Relaxed surfaces of BeO9Bi2VTa (Cm)

Miller indices refer to the conventional cell with roughly a = 5.3 Å, b = 26.0 Å, c = 5.2 Å, beta = 90.2°. A slab's termination, or an adsorbate's site, needn't be the most stable one. Unless it was free, the lattice is the bulk crystal's, which may come from another functional.

A (010) slab (2 Be, 4 Bi, 18 O, 2 Ta and 2 V atoms), relaxed in r2SCAN+rVV10:
28
Lattice="5.1313 0 0 -0.0007 5.1465 0 0 0 27.0479" pbc="T T F"
O 2.22 1.15 7.242
O 4.794 3.968 7.509
Ta 2.246 1.281 8.945
V 4.809 3.845 9.058
O 3.625 2.552 9.569
O 1.012 2.683 9.569
O 0.911 0.034 9.771
O 3.535 5.084 9.766
Bi 4.701 1.163 11.472
Bi 2.125 3.973 11.469
O 2.531 0.891 12.132
O 5.108 4.262 12.151
Be 2.153 1.681 13.524
O 0.521 2.062 13.524
O 3.084 3.082 13.524
Be 4.722 3.466 13.524
O 2.531 0.891 14.916
O 5.108 4.262 14.897
Bi 4.701 1.163 15.576
Bi 2.125 3.973 15.579
O 0.911 0.034 17.277
O 3.535 5.084 17.282
O 3.625 2.552 17.479
O 1.012 2.683 17.479
V 4.809 3.845 17.99
Ta 2.246 1.281 18.103
O 4.794 3.968 19.538
O 2.22 1.15 19.806

A (010) slab (4 Be, 8 Bi, 36 O, 4 Ta and 4 V atoms), relaxed in r2SCAN+rVV10 with the first 32 atoms held:
56
Lattice="5.1313 0 0 -0.0007 5.1465 0 0 0 39.582" pbc="T T F"
O 3.074 0.628 13.653
Be 4.726 0.99 13.653
Be 2.146 4.356 13.653
O 0.524 4.749 13.653
O 5.1 1.773 15.049
O 2.532 3.565 15.029
Bi 2.139 1.52 15.688
Bi 4.706 3.85 15.721
O 0.938 2.724 17.413
O 3.561 2.662 17.418
O 0.971 0.127 17.531
O 3.561 0.062 17.539
V 4.809 1.327 18.016
Ta 2.245 3.94 18.395
O 4.808 1.365 19.593
O 2.242 2.588 19.727
O 2.243 0.014 19.855
O 4.808 3.938 19.989
Ta 2.245 1.367 21.187
V 4.809 3.901 21.566
O 3.56 2.635 22.043
O 0.971 2.7 22.051
O 3.561 0.088 22.164
O 0.939 0.15 22.169
Bi 4.706 1.277 23.861
Bi 2.139 4.093 23.894
O 5.099 4.346 24.533
O 2.532 0.992 24.552
Be 2.146 1.783 25.929
O 0.524 2.175 25.929
O 3.074 3.202 25.929
Be 4.726 3.563 25.929
O 2.222 3.84 7.375
O 4.798 1.496 7.638
Ta 2.248 3.962 9.078
V 4.812 1.378 9.187
O 3.631 0.083 9.7
O 1.016 0.217 9.703
O 3.539 2.616 9.895
O 0.912 2.714 9.901
Bi 2.125 1.509 11.599
Bi 4.703 3.844 11.601
O 5.111 1.802 12.292
O 2.529 3.579 12.253
O 2.53 1.006 27.329
O 5.111 4.375 27.29
Bi 4.703 1.271 27.981
Bi 2.125 4.082 27.982
O 3.539 0.042 29.687
O 0.912 0.141 29.681
O 3.631 2.656 29.882
O 1.015 2.79 29.879
V 4.812 3.951 30.395
Ta 2.249 1.389 30.504
O 4.798 4.069 31.944
O 2.222 1.266 32.207
